Relaxed point defects in AgP2 (P21/c)

Each is one defect in a periodic cell, named by the atoms that it adds and removes. Nearby atoms may have rearranged, and its site needn't be the most stable one. Unless it was free, the lattice is the bulk crystal's, which may come from another functional.

One interstitial P atom (Ag24P49, charge -2, atomic moments summing to 0.5 μB), loosely relaxed in r2SCAN:
73
Lattice="0 10.1662 0 9.3163 0 7.1987 9.3212 0 -7.2007" pbc="T T T"
P 10.255 9.016 -5.757
P 10.234 3.905 -5.626
P 6.624 1.367 -5.112
Ag 8.913 0.392 -4.305
Ag 8.781 5.44 -4.28
P 11.632 2.987 -4.2
P 11.464 8.08 -4.18
P 4.031 7.158 -3.033
P 10.097 2.07 -2.9
Ag 12.679 4.886 -2.917
P 9.883 7.21 -2.908
Ag 12.715 9.791 -2.866
Ag 6.546 9.901 -2.94
Ag 6.702 4.294 -2.847
P 15.017 3.778 -2.22
P 15.068 8.806 -2.229
P 2.72 3.716 -2.074
P 8.921 3.714 -2.082
P 8.878 8.989 -2.121
P 5.874 6.408 -2.038
P 5.078 1.059 -1.447
P 11.404 1.198 -1.386
P 11.241 6.308 -1.433
Ag 1.147 2.207 -0.802
Ag 1.233 7.198 -0.804
Ag 13.54 7.412 -0.798
Ag 13.596 2.405 -0.707
P 16.291 4.629 -0.66
P 16.308 9.737 -0.694
Ag 7.364 2.37 -0.648
Ag 7.495 7.652 -0.57
P 3.829 9.604 -0.614
P 10.149 9.78 -0.562
P 10.108 4.68 -0.53
P 3.773 4.252 -0.2
P 5.399 5.643 -0.144
P 14.693 0.51 0.509
P 14.689 5.602 0.536
Ag 17.493 7.937 0.506
P 2.206 0.418 0.598
Ag 17.424 2.805 0.647
P 8.53 0.579 0.658
P 2.168 5.457 0.689
P 8.512 5.668 0.674
Ag 11.184 7.908 0.712
Ag 5.02 2.316 0.825
Ag 11.245 2.882 0.761
Ag 4.993 8.024 0.916
P 13.488 9.042 1.305
P 7.211 4.024 1.401
P 13.508 3.959 1.438
P 7.377 9.089 1.494
P 16.014 6.57 1.941
P 9.762 1.492 2.203
P 3.368 6.502 2.236
P 9.826 6.476 2.24
P 3.382 1.199 2.276
Ag 12.046 0.196 2.85
P 14.774 8.167 2.83
Ag 5.777 0.28 2.86
Ag 5.775 5.442 2.94
P 14.713 2.943 2.953
P 8.528 3.131 2.98
Ag 12.124 5.358 2.969
P 8.648 8.167 3.04
P 6.894 2.146 4.144
P 13.108 2.018 4.237
P 6.983 7.194 4.164
Ag 9.712 10.056 4.347
Ag 9.752 4.799 4.386
P 11.925 8.717 4.997
P 8.137 1.238 5.705
P 8.199 6.248 5.725

Ag in place of one P atom (Ag25P47, charge +2), loosely relaxed in r2SCAN:
72
Lattice="0 10.1662 0 9.3163 0 7.1987 9.3212 0 -7.2007" pbc="T T T"
P 10.407 3.885 -5.755
P 10.491 8.94 -5.829
P 6.689 1.357 -5.066
P 6.611 6.5 -5.096
Ag 8.912 5.568 -4.599
Ag 8.931 0.025 -4.414
P 11.655 2.918 -4.196
P 5.498 2.981 -4.215
P 11.671 8.068 -4.199
P 10.074 1.821 -3.159
Ag 6.369 4.956 -3.069
P 3.884 2.055 -2.972
P 10.056 7.103 -2.969
P 3.872 7.16 -2.984
Ag 12.724 4.775 -2.903
Ag 12.839 9.833 -2.863
Ag 6.613 9.892 -2.896
Ag 8.746 3.702 -2.398
P 15.077 3.702 -2.168
P 8.857 8.755 -2.134
P 15.102 8.785 -2.15
P 11.299 1.133 -1.509
P 5.156 1.138 -1.447
P 11.325 6.22 -1.405
P 5.136 6.292 -1.396
Ag 13.545 2.26 -0.767
Ag 1.208 7.327 -0.755
Ag 1.225 2.284 -0.706
Ag 13.584 7.404 -0.727
P 3.945 4.624 -0.602
P 16.318 4.601 -0.605
P 10.041 4.678 -0.567
Ag 7.39 7.428 -0.626
P 3.967 9.668 -0.595
P 10.154 9.663 -0.612
P 16.35 9.7 -0.605
Ag 7.26 2.214 -0.474
P 2.351 0.467 0.6
P 8.569 0.474 0.642
P 14.717 0.497 0.584
P 2.294 5.532 0.616
P 14.672 5.554 0.573
Ag 17.462 2.799 0.696
Ag 11.213 2.903 0.717
P 8.559 5.657 0.692
Ag 17.496 7.908 0.719
Ag 4.935 2.882 0.806
Ag 5.028 7.865 0.803
Ag 11.252 7.89 0.767
P 13.535 3.886 1.419
P 7.357 3.959 1.423
P 13.505 9.037 1.422
P 7.349 9.031 1.482
P 3.608 1.323 2.162
P 9.829 1.407 2.178
P 3.543 6.414 2.192
P 9.797 6.515 2.252
Ag 5.874 0.263 2.918
Ag 12.07 0.261 2.913
Ag 5.833 5.312 2.917
Ag 12.093 5.31 2.906
P 8.598 3.044 3.003
P 14.762 8.14 2.97
P 8.59 8.155 3.072
P 6.985 2.075 4.212
P 6.974 7.147 4.214
Ag 9.718 4.846 4.363
Ag 9.713 9.967 4.357
P 12.017 3.715 5.046
P 11.996 8.8 5.053
P 8.228 1.19 5.79
P 8.206 6.25 5.801

Ag in place of one P atom (Ag25P47, charge -2), loosely relaxed in r2SCAN:
72
Lattice="0 10.1662 0 9.3163 0 7.1987 9.3212 0 -7.2007" pbc="T T T"
P 10.53 3.935 -5.679
P 10.102 8.765 -5.742
P 6.683 1.365 -5.063
P 6.624 6.352 -5.071
Ag 9.058 0.425 -4.42
Ag 8.953 5.315 -4.324
P 5.516 8.061 -4.256
P 11.49 8.105 -4.25
P 11.802 3.166 -4.025
P 10.121 2.128 -2.968
Ag 6.688 9.897 -2.982
Ag 12.711 9.908 -2.998
Ag 6.589 4.798 -2.891
Ag 12.738 5.122 -2.858
P 10.02 7.111 -2.909
P 15.106 3.607 -2.172
P 15.101 8.799 -2.168
P 8.879 3.722 -2.114
P 8.819 8.775 -2.108
P 5.191 1.126 -1.536
P 5.144 6.285 -1.469
P 11.316 1.122 -1.432
P 11.258 6.317 -1.308
Ag 1.118 2.578 -0.789
Ag 1.252 7.371 -0.788
Ag 13.608 2.209 -0.741
Ag 7.389 2.293 -0.715
Ag 13.634 7.351 -0.731
P 3.75 9.87 -0.707
P 16.339 4.536 -0.634
P 3.991 4.638 -0.613
P 10.13 4.602 -0.55
Ag 7.355 7.355 -0.637
P 16.413 9.619 -0.604
P 10.089 9.683 -0.591
P 14.78 0.447 0.567
P 8.467 0.472 0.627
P 8.508 5.549 0.649
P 14.7 5.495 0.561
P 2.334 5.57 0.593
Ag 17.424 7.623 0.639
Ag 4.878 8.069 0.584
Ag 11.226 2.716 0.683
Ag 5.02 2.791 0.659
Ag 17.525 2.813 0.794
Ag 11.255 7.925 0.76
Ag 2.074 0.538 0.884
P 13.501 3.863 1.375
P 7.24 9.009 1.442
P 13.574 8.995 1.407
P 7.327 3.906 1.467
P 3.55 6.566 2.126
P 9.768 1.326 2.162
P 9.756 6.477 2.186
P 3.699 1.622 2.345
Ag 12.091 0.254 2.855
P 14.789 3.013 2.928
Ag 5.809 5.232 2.934
Ag 12.106 5.317 2.852
Ag 5.846 0.287 2.96
P 8.624 2.995 2.997
P 8.507 8.085 2.986
P 13.206 7.133 4.14
P 13.225 2.071 4.175
P 6.907 7.112 4.197
P 7.072 2.003 4.255
Ag 9.734 4.829 4.298
Ag 9.718 9.813 4.283
P 12.021 8.79 4.945
P 12.067 3.747 5.01
P 8.189 6.175 5.722
P 8.345 1.102 5.794

Ag in place of one P atom (Ag25P47, charge -4), loosely relaxed in r2SCAN:
72
Lattice="0 10.1662 0 9.3163 0 7.1987 9.3212 0 -7.2007" pbc="T T T"
P 10.45 4.057 -5.695
P 10.125 8.645 -5.602
P 6.584 6.287 -5.075
P 6.697 1.375 -5.039
Ag 9.028 0.363 -4.356
Ag 8.935 5.478 -4.375
P 5.539 8.042 -4.278
P 11.727 3.111 -4.162
P 11.589 8.041 -4.178
Ag 12.802 9.948 -3.054
P 10.091 2.128 -2.986
Ag 6.627 4.719 -2.918
Ag 6.676 9.849 -2.934
Ag 12.796 4.888 -2.801
P 10.104 7.065 -2.85
P 15.024 3.625 -2.288
P 8.859 3.702 -2.1
P 8.883 8.743 -2.084
P 15.199 8.889 -2.129
P 5.155 1.1 -1.535
P 11.338 1.129 -1.463
P 5.212 6.246 -1.505
P 11.352 6.204 -1.289
Ag 1.113 2.84 -0.802
Ag 13.636 2.187 -0.738
Ag 7.355 2.294 -0.675
P 16.277 4.491 -0.688
Ag 1.302 7.441 -0.733
Ag 13.729 7.446 -0.702
P 3.724 9.816 -0.706
P 4.011 4.638 -0.629
Ag 7.319 7.426 -0.625
P 10.132 9.686 -0.581
P 10.114 4.559 -0.527
P 16.577 9.541 -0.466
Ag 1.548 0.483 0.448
P 14.677 5.472 0.533
P 14.876 0.425 0.567
P 8.481 0.467 0.626
P 2.374 5.604 0.586
P 8.495 5.579 0.602
Ag 4.948 2.716 0.687
Ag 11.215 2.656 0.701
Ag 17.449 2.761 0.682
Ag 17.476 7.481 0.679
Ag 11.29 7.865 0.735
Ag 4.899 8.19 0.721
P 13.473 3.844 1.365
P 7.266 3.961 1.429
P 7.248 9.017 1.434
P 13.595 9.022 1.419
P 3.284 1.43 2.042
P 3.613 6.532 2.125
P 9.694 1.36 2.208
P 9.736 6.469 2.165
Ag 5.652 0.558 2.529
Ag 12.072 0.265 2.845
Ag 12.063 5.357 2.818
P 14.762 2.992 2.926
Ag 5.774 5.375 2.868
P 8.45 2.997 3.007
P 8.504 8.078 2.989
P 6.873 1.995 4.128
P 13.257 7.112 4.129
P 13.193 2.068 4.185
P 6.898 7.159 4.228
Ag 9.704 9.774 4.248
Ag 9.665 4.788 4.251
P 12.053 8.746 4.915
P 12.093 3.814 4.962
P 8.166 6.136 5.725
P 8.784 0.82 6.186

Ag in place of one P atom (Ag25P47, charge +1, atomic moments summing to 0.6 μB), relaxed in r2SCAN:
72
Lattice="0 10.1662 0 9.3163 0 7.1987 9.3212 0 -7.2007" pbc="T T T"
P 10.402 3.902 -5.754
P 10.496 8.928 -5.826
P 6.698 1.354 -5.068
P 6.613 6.498 -5.103
Ag 8.912 5.576 -4.585
Ag 8.933 0.014 -4.412
P 11.634 2.918 -4.197
P 5.504 2.981 -4.22
P 11.681 8.056 -4.204
P 10.051 1.828 -3.168
Ag 6.381 4.95 -3.07
P 3.888 2.059 -2.974
P 10.065 7.102 -2.959
P 3.87 7.161 -2.981
Ag 12.728 4.764 -2.903
Ag 12.825 9.833 -2.869
Ag 6.61 9.895 -2.902
Ag 8.777 3.719 -2.363
P 15.079 3.701 -2.167
P 8.859 8.75 -2.137
P 15.093 8.785 -2.15
P 5.158 1.138 -1.451
P 11.298 1.136 -1.518
P 11.334 6.208 -1.401
P 5.14 6.287 -1.406
Ag 13.547 2.262 -0.76
Ag 1.222 2.289 -0.704
Ag 1.21 7.331 -0.741
Ag 13.578 7.406 -0.724
P 3.952 4.619 -0.604
P 16.321 4.604 -0.608
Ag 7.386 7.435 -0.625
P 3.962 9.674 -0.599
P 10.159 9.669 -0.623
P 16.346 9.7 -0.607
Ag 7.26 2.214 -0.48
P 10.051 4.691 -0.529
P 2.338 0.462 0.598
P 8.57 0.469 0.635
P 14.717 0.497 0.588
P 2.304 5.53 0.61
P 14.672 5.554 0.569
Ag 17.461 2.803 0.692
Ag 11.215 2.898 0.716
P 8.551 5.673 0.7
Ag 17.491 7.909 0.716
Ag 4.943 2.886 0.816
Ag 5.017 7.87 0.791
Ag 11.245 7.897 0.762
P 13.532 3.894 1.434
P 7.364 3.963 1.426
P 13.506 9.037 1.425
P 7.341 9.037 1.484
P 3.593 1.33 2.156
P 9.83 1.397 2.168
P 3.554 6.404 2.186
P 9.797 6.52 2.259
Ag 5.862 0.267 2.917
Ag 12.074 0.257 2.919
Ag 5.835 5.306 2.921
Ag 12.091 5.314 2.913
P 8.603 3.032 2.995
P 14.765 8.133 2.969
P 8.584 8.155 3.069
P 6.982 2.074 4.21
P 6.972 7.151 4.217
Ag 9.713 4.835 4.351
Ag 9.71 9.965 4.351
P 12.018 3.711 5.05
P 11.994 8.8 5.052
P 8.226 1.184 5.783
P 8.214 6.242 5.787

Ag in place of one P atom (Ag25P47, charge -1, atomic moments summing to 0.6 μB), loosely relaxed in r2SCAN:
72
Lattice="0 10.1662 0 9.3163 0 7.1987 9.3212 0 -7.2007" pbc="T T T"
P 10.075 8.768 -5.773
P 10.512 3.935 -5.701
P 6.617 6.363 -5.06
P 6.666 1.366 -5.05
Ag 9.073 0.453 -4.452
Ag 8.937 5.306 -4.326
P 11.482 8.098 -4.266
P 5.502 8.074 -4.248
P 11.789 3.176 -4.052
Ag 12.703 9.932 -3.064
P 10.129 2.126 -2.971
Ag 6.692 9.911 -2.978
Ag 6.579 4.811 -2.879
Ag 12.756 5.114 -2.877
P 10.01 7.111 -2.92
P 15.099 3.61 -2.168
P 15.069 8.802 -2.185
P 8.882 3.72 -2.124
P 8.824 8.783 -2.118
P 5.18 1.137 -1.506
P 11.336 1.119 -1.446
P 5.134 6.289 -1.446
P 11.269 6.313 -1.334
Ag 1.113 2.527 -0.777
Ag 1.199 7.332 -0.81
Ag 13.606 2.23 -0.724
Ag 7.415 2.279 -0.721
Ag 7.389 7.343 -0.659
Ag 13.63 7.351 -0.734
P 3.841 9.814 -0.65
P 16.328 4.536 -0.623
P 3.971 4.637 -0.623
P 10.14 4.601 -0.567
P 16.375 9.624 -0.615
P 10.105 9.678 -0.603
P 8.487 0.465 0.621
P 14.758 0.451 0.58
P 8.524 5.549 0.641
P 14.689 5.502 0.57
P 2.319 5.566 0.583
Ag 17.387 7.638 0.618
Ag 4.953 7.992 0.628
Ag 11.224 2.718 0.68
Ag 5.089 2.878 0.668
Ag 11.256 7.911 0.746
Ag 17.506 2.804 0.791
Ag 2.154 0.468 0.931
P 13.484 3.88 1.4
P 7.263 9.006 1.445
P 13.552 8.997 1.416
P 7.356 3.903 1.462
P 3.527 6.554 2.122
P 9.78 1.324 2.162
P 9.768 6.472 2.185
P 3.732 1.673 2.297
Ag 12.079 0.24 2.877
Ag 5.855 0.297 2.928
P 14.776 3.017 2.948
Ag 5.841 5.221 2.936
Ag 12.094 5.348 2.879
P 8.634 2.991 3.002
P 8.519 8.08 2.991
P 13.208 2.057 4.184
P 6.898 7.12 4.189
P 13.198 7.167 4.174
P 7.066 2.01 4.25
Ag 9.724 4.831 4.306
Ag 9.707 9.823 4.297
P 12.046 3.727 5.018
P 12.003 8.804 5.001
P 8.167 6.177 5.722
P 8.319 1.104 5.797

P in place of one Ag atom (Ag23P49, charge +2), loosely relaxed in r2SCAN:
72
Lattice="0 10.1662 0 9.3163 0 7.1987 9.3212 0 -7.2007" pbc="T T T"
P 10.384 3.86 -5.76
P 10.458 8.883 -5.76
P 6.689 6.514 -5.045
Ag 8.938 5.271 -4.284
P 11.648 2.908 -4.235
P 11.747 8.031 -4.208
P 5.49 8.156 -4.192
P 9.096 0.19 -3.823
Ag 6.583 10.092 -3.066
P 10.154 7.08 -3.004
P 10.142 1.958 -2.865
Ag 12.78 4.693 -2.905
Ag 6.514 4.89 -2.931
Ag 12.848 9.841 -2.901
P 8.841 3.633 -2.185
P 15.086 3.756 -2.165
P 15.113 8.832 -2.173
P 9.101 8.851 -2.147
P 5.07 1.171 -1.462
P 11.491 1.113 -1.366
P 11.357 6.159 -1.435
P 5.086 6.251 -1.426
Ag 1.208 7.271 -0.769
Ag 7.413 7.486 -0.787
Ag 1.164 2.263 -0.693
Ag 7.356 2.264 -0.712
Ag 13.602 2.426 -0.677
Ag 13.643 7.46 -0.705
P 3.885 4.589 -0.624
P 10.093 4.55 -0.628
P 16.328 4.653 -0.598
P 3.9 9.677 -0.627
P 16.349 9.742 -0.601
P 10.259 9.72 -0.489
P 8.475 5.576 0.532
P 2.271 0.43 0.613
P 8.526 0.508 0.604
P 14.679 0.523 0.574
P 2.271 5.508 0.628
P 14.716 5.638 0.61
Ag 4.973 2.754 0.688
Ag 17.423 2.834 0.698
Ag 5.018 7.824 0.669
Ag 11.269 7.782 0.727
Ag 17.494 7.907 0.665
Ag 11.223 2.83 0.784
P 7.26 3.944 1.388
P 13.456 4.036 1.413
P 7.311 9.029 1.399
P 13.515 9.042 1.447
P 15.876 1.518 2.108
P 9.718 6.444 2.125
P 3.549 1.304 2.153
P 9.736 1.412 2.187
P 3.576 6.383 2.152
Ag 5.874 0.285 2.874
Ag 12.039 0.266 2.883
Ag 5.841 5.365 2.893
Ag 12.007 5.436 2.864
P 8.526 3.077 2.969
P 14.672 3.106 2.968
P 8.563 8.116 2.956
P 6.941 2.105 4.203
P 13.108 2.097 4.191
P 6.959 7.18 4.199
P 13.178 7.178 4.2
Ag 9.668 4.873 4.31
Ag 9.655 9.94 4.292
P 11.91 3.724 5.044
P 11.936 8.788 5.035
P 8.216 1.204 5.757
P 8.203 6.295 5.777

P in place of one Ag atom (Ag23P49, charge -2), loosely relaxed in r2SCAN:
72
Lattice="0 10.1662 0 9.3163 0 7.1987 9.3212 0 -7.2007" pbc="T T T"
P 10.503 8.707 -5.883
P 10.407 3.93 -5.741
P 6.659 6.44 -5.055
P 6.627 1.472 -5.027
P 9.661 0.336 -4.882
Ag 8.974 5.372 -4.289
P 11.622 2.982 -4.161
P 11.719 8.038 -4.205
P 5.547 8.132 -4.214
P 9.918 1.991 -3.072
Ag 6.858 10.007 -3.078
P 3.935 7.178 -2.991
Ag 6.62 4.761 -2.875
P 10.072 7.161 -2.945
Ag 12.762 9.911 -2.882
Ag 12.741 4.768 -2.837
P 15.069 3.693 -2.153
P 8.893 3.774 -2.114
P 8.828 8.754 -2.084
P 15.075 8.832 -2.134
P 5.203 1.117 -1.537
P 11.222 1.148 -1.482
P 5.176 6.239 -1.443
P 11.337 6.27 -1.387
Ag 1.23 7.246 -0.885
Ag 13.554 2.255 -0.761
Ag 1.19 2.353 -0.793
Ag 7.399 2.321 -0.727
Ag 13.598 7.437 -0.682
P 3.967 4.598 -0.615
P 16.316 4.598 -0.597
Ag 7.396 7.375 -0.614
P 10.098 9.682 -0.57
P 16.35 9.694 -0.565
P 3.935 9.762 -0.581
P 10.105 4.663 -0.546
P 8.482 0.492 0.632
P 14.714 0.518 0.621
Ag 4.988 2.694 0.646
Ag 11.185 2.747 0.649
P 2.329 5.523 0.605
P 14.687 5.575 0.594
Ag 17.472 2.806 0.722
P 8.501 5.595 0.691
Ag 17.491 7.764 0.656
Ag 4.96 7.887 0.675
P 1.954 0.573 0.804
Ag 11.232 7.893 0.771
P 13.422 3.977 1.405
P 7.301 3.932 1.476
P 7.272 9.031 1.475
P 13.552 9.027 1.457
P 3.501 1.391 2.135
P 9.766 1.37 2.177
P 3.59 6.399 2.173
P 9.743 6.498 2.235
Ag 12.072 0.231 2.93
Ag 5.783 0.31 2.884
P 14.689 3.076 2.944
Ag 5.821 5.314 2.944
Ag 12.063 5.429 2.92
P 8.57 3.015 3.012
P 8.54 8.142 3.038
P 6.958 2.051 4.229
P 13.178 2.079 4.202
P 6.919 7.174 4.223
Ag 9.701 4.819 4.353
Ag 9.72 9.909 4.366
P 12.01 3.747 5.032
P 12.068 8.812 5.067
P 8.22 1.169 5.786
P 8.174 6.23 5.756

P in place of one Ag atom (Ag23P49, charge -4), loosely relaxed in r2SCAN:
72
Lattice="0 10.1662 0 9.3163 0 7.1987 9.3212 0 -7.2007" pbc="T T T"
P 10.742 8.99 -5.846
P 10.491 3.932 -5.71
P 6.643 1.614 -5.063
P 8.86 9.587 -5.112
P 6.516 6.397 -4.978
Ag 8.969 5.381 -4.306
P 11.884 8.113 -4.151
P 5.53 8.208 -4.199
P 11.437 2.778 -4.117
P 9.166 0.324 -3.189
Ag 6.611 0.023 -3.025
P 10.243 7.131 -3.003
P 3.886 7.29 -2.997
Ag 12.68 4.569 -2.925
Ag 6.642 4.856 -2.784
Ag 12.834 10.068 -2.825
P 8.818 3.748 -2.243
P 15.107 8.899 -2.164
P 15.03 3.694 -2.129
P 9.171 8.731 -1.934
P 11.202 1.178 -1.461
P 5.128 1.283 -1.498
P 5.126 6.345 -1.461
P 11.382 6.123 -1.418
Ag 7.538 2.084 -0.922
Ag 13.499 2.132 -0.842
P 9.982 4.564 -0.668
Ag 1.196 7.447 -0.67
Ag 7.441 7.431 -0.718
Ag 13.62 7.571 -0.669
P 3.992 9.794 -0.652
Ag 1.208 2.346 -0.62
P 16.229 4.648 -0.569
P 3.951 4.702 -0.623
P 16.394 9.723 -0.594
P 10.449 9.677 -0.331
P 8.627 0.458 0.634
P 2.501 0.6 0.638
P 14.793 0.586 0.595
Ag 11.198 2.773 0.621
Ag 5.213 2.909 0.587
P 2.325 5.593 0.629
P 8.486 5.594 0.64
P 14.579 5.633 0.62
Ag 17.34 7.602 0.702
Ag 5.059 7.932 0.669
Ag 17.504 3.054 0.801
Ag 11.267 7.614 0.796
P 13.328 4.01 1.397
P 7.28 3.987 1.508
P 7.343 9.061 1.47
P 13.578 9.14 1.462
P 3.728 1.592 2.118
P 9.767 1.446 2.208
P 3.66 6.453 2.151
P 9.687 6.431 2.263
Ag 5.834 0.312 2.861
Ag 12.061 0.364 2.877
P 14.66 3.181 2.914
Ag 12.045 5.519 2.913
P 8.555 3.06 3.026
Ag 5.813 5.343 3.011
P 8.556 8.128 3.046
P 13.134 2.184 4.194
P 6.976 2.085 4.27
P 6.934 7.203 4.255
Ag 9.684 9.969 4.316
Ag 9.694 4.837 4.365
P 11.99 8.898 5.045
P 11.96 3.807 5.079
P 8.264 1.231 5.817
P 8.17 6.231 5.795

P in place of one Ag atom (Ag23P49, charge +1, atomic moments summing to 0.6 μB), loosely relaxed in r2SCAN:
72
Lattice="0 10.1662 0 9.3163 0 7.1987 9.3212 0 -7.2007" pbc="T T T"
P 10.371 3.857 -5.756
P 10.48 8.819 -5.849
P 6.704 6.51 -5.056
Ag 8.956 5.284 -4.277
P 11.738 8.024 -4.259
P 11.607 2.881 -4.224
P 5.521 8.163 -4.205
P 9.038 0.228 -3.663
Ag 6.544 10.128 -3.075
P 10.165 7.092 -3.009
P 3.896 7.181 -3.009
Ag 12.761 4.672 -2.921
Ag 6.534 4.857 -2.939
Ag 12.812 9.832 -2.919
P 10.098 1.939 -2.822
P 8.835 3.653 -2.158
P 15.091 3.763 -2.175
P 15.1 8.837 -2.187
P 9.122 8.844 -2.086
P 5.072 1.183 -1.467
P 5.115 6.241 -1.438
P 11.371 6.164 -1.445
P 11.489 1.12 -1.346
Ag 1.229 7.271 -0.771
Ag 7.423 7.491 -0.759
Ag 1.177 2.254 -0.7
Ag 7.354 2.263 -0.686
Ag 13.588 2.47 -0.686
Ag 13.633 7.464 -0.717
P 3.908 4.577 -0.629
P 10.098 4.569 -0.62
P 16.337 4.658 -0.613
P 3.909 9.685 -0.636
P 16.325 9.743 -0.608
P 10.291 9.72 -0.444
P 14.646 0.536 0.539
P 2.251 0.394 0.593
P 8.545 0.507 0.623
P 2.286 5.483 0.618
P 8.477 5.58 0.553
P 14.725 5.646 0.596
Ag 17.481 7.918 0.646
Ag 4.965 2.731 0.709
Ag 17.424 2.835 0.675
Ag 5.006 7.823 0.66
Ag 11.219 2.837 0.79
Ag 11.285 7.758 0.753
P 7.267 3.944 1.405
P 13.449 4.063 1.411
P 7.31 9.042 1.41
P 13.528 9.042 1.44
P 3.505 1.286 2.149
P 15.861 1.514 2.065
P 3.581 6.358 2.145
P 9.711 6.45 2.145
P 9.748 1.418 2.204
Ag 5.849 0.3 2.866
Ag 12.058 0.262 2.893
P 14.679 3.103 2.933
Ag 5.834 5.361 2.898
Ag 12.012 5.465 2.863
P 8.531 3.073 2.982
P 8.559 8.126 2.968
P 6.938 2.104 4.203
P 13.117 2.11 4.181
P 6.95 7.184 4.193
Ag 9.677 4.867 4.308
Ag 9.669 9.94 4.298
P 11.92 3.73 5.041
P 11.967 8.78 5.017
P 8.207 1.196 5.753
P 8.206 6.294 5.757

P in place of one Ag atom (Ag23P49, charge -1, atomic moments summing to 0.5 μB), loosely relaxed in r2SCAN:
72
Lattice="0 10.1662 0 9.3163 0 7.1987 9.3212 0 -7.2007" pbc="T T T"
P 10.486 8.713 -5.835
P 10.419 3.934 -5.733
P 9.612 0.385 -4.974
P 6.62 1.477 -5.009
P 6.65 6.444 -5.045
Ag 8.953 5.372 -4.305
P 11.645 3.008 -4.152
P 11.729 8.03 -4.171
P 5.525 8.132 -4.208
Ag 6.831 9.997 -3.068
P 9.976 2.035 -3.004
P 3.909 7.18 -2.989
Ag 6.59 4.791 -2.882
P 10.078 7.137 -2.94
Ag 12.782 9.903 -2.877
Ag 12.77 4.782 -2.833
P 15.077 3.694 -2.153
P 8.87 3.754 -2.127
P 8.863 8.777 -2.125
P 15.092 8.829 -2.128
P 5.169 1.119 -1.532
P 11.275 1.148 -1.458
P 11.34 6.241 -1.385
P 5.149 6.251 -1.432
Ag 1.218 7.249 -0.858
Ag 1.17 2.345 -0.748
Ag 7.379 2.304 -0.732
Ag 13.574 2.278 -0.737
Ag 7.411 7.378 -0.664
Ag 13.606 7.438 -0.682
P 3.957 4.596 -0.607
P 10.11 4.625 -0.558
P 16.317 4.607 -0.599
P 10.111 9.68 -0.583
P 16.366 9.699 -0.558
P 3.907 9.759 -0.601
P 8.486 0.485 0.618
P 14.724 0.52 0.626
P 2.327 5.532 0.614
P 14.688 5.579 0.597
Ag 17.472 7.742 0.641
Ag 4.986 2.692 0.653
Ag 11.201 2.746 0.68
Ag 17.444 2.826 0.733
P 8.492 5.575 0.657
Ag 4.975 7.9 0.657
P 2.027 0.546 0.839
Ag 11.235 7.89 0.758
P 13.426 3.98 1.411
P 7.274 9.022 1.449
P 7.292 3.925 1.464
P 13.547 9.033 1.456
P 3.534 1.4 2.183
P 9.757 1.365 2.171
P 3.602 6.419 2.167
P 9.741 6.483 2.202
Ag 12.054 0.237 2.913
Ag 5.824 0.287 2.904
Ag 5.829 5.317 2.937
Ag 12.056 5.428 2.908
P 8.57 3.017 3.002
P 14.681 3.08 2.959
P 8.538 8.127 3.009
P 6.968 2.054 4.231
P 13.155 2.078 4.197
P 6.923 7.173 4.217
Ag 9.705 4.82 4.331
Ag 9.696 9.899 4.344
P 11.986 3.728 5.055
P 12.02 8.807 5.058
P 8.186 6.226 5.743
P 8.235 1.172 5.786

P in place of one Ag atom (Ag23P49, charge -3, atomic moments summing to 0.5 μB), loosely relaxed in r2SCAN:
72
Lattice="0 10.1662 0 9.3163 0 7.1987 9.3212 0 -7.2007" pbc="T T T"
P 10.754 8.971 -5.823
P 10.499 3.91 -5.697
P 8.924 9.741 -5.088
P 6.556 6.427 -4.98
Ag 8.968 5.357 -4.307
P 5.532 8.21 -4.191
P 11.491 2.788 -4.11
P 11.886 8.083 -4.139
Ag 6.578 0.063 -3.063
P 9.158 0.335 -3.098
P 10.238 7.105 -3.003
P 3.891 7.283 -2.99
Ag 12.715 4.576 -2.905
Ag 6.644 4.848 -2.793
Ag 12.858 9.995 -2.814
P 8.819 3.735 -2.238
P 15.117 8.901 -2.164
P 15.066 3.705 -2.124
P 9.143 8.683 -1.924
P 11.124 1.108 -1.594
P 5.12 1.298 -1.493
P 5.129 6.329 -1.46
P 11.386 6.121 -1.414
Ag 7.521 2.09 -0.916
Ag 13.466 2.128 -0.941
P 9.988 4.556 -0.673
Ag 1.192 7.434 -0.663
Ag 7.41 7.396 -0.704
Ag 13.629 7.565 -0.677
P 4.009 9.785 -0.658
Ag 1.215 2.336 -0.608
P 3.945 4.693 -0.618
P 16.261 4.663 -0.564
P 16.364 9.757 -0.585
P 10.392 9.646 -0.347
P 8.601 0.456 0.636
P 2.511 0.575 0.634
P 14.724 0.6 0.577
Ag 11.198 2.743 0.577
Ag 5.218 2.907 0.601
P 2.321 5.576 0.641
P 8.498 5.587 0.642
P 14.612 5.644 0.617
Ag 17.317 7.729 0.696
Ag 5.042 7.913 0.679
Ag 17.512 3.049 0.808
Ag 11.29 7.623 0.799
P 13.317 4.038 1.394
P 7.291 3.986 1.514
P 7.328 9.054 1.474
P 13.561 9.127 1.47
P 3.736 1.565 2.113
P 15.909 1.636 2.097
P 9.78 1.43 2.193
P 3.661 6.431 2.159
P 9.696 6.443 2.257
Ag 5.844 0.335 2.868
Ag 12.053 0.348 2.899
P 14.633 3.198 2.917
Ag 12.041 5.53 2.919
P 8.583 3.067 3.023
Ag 5.831 5.351 3.012
P 8.561 8.138 3.042
P 13.119 2.19 4.197
P 7.005 2.093 4.267
P 6.944 7.211 4.254
Ag 9.687 9.959 4.332
Ag 9.696 4.858 4.371
P 11.948 3.808 5.085
P 11.992 8.886 5.054
P 8.276 1.229 5.822
P 8.186 6.264 5.803
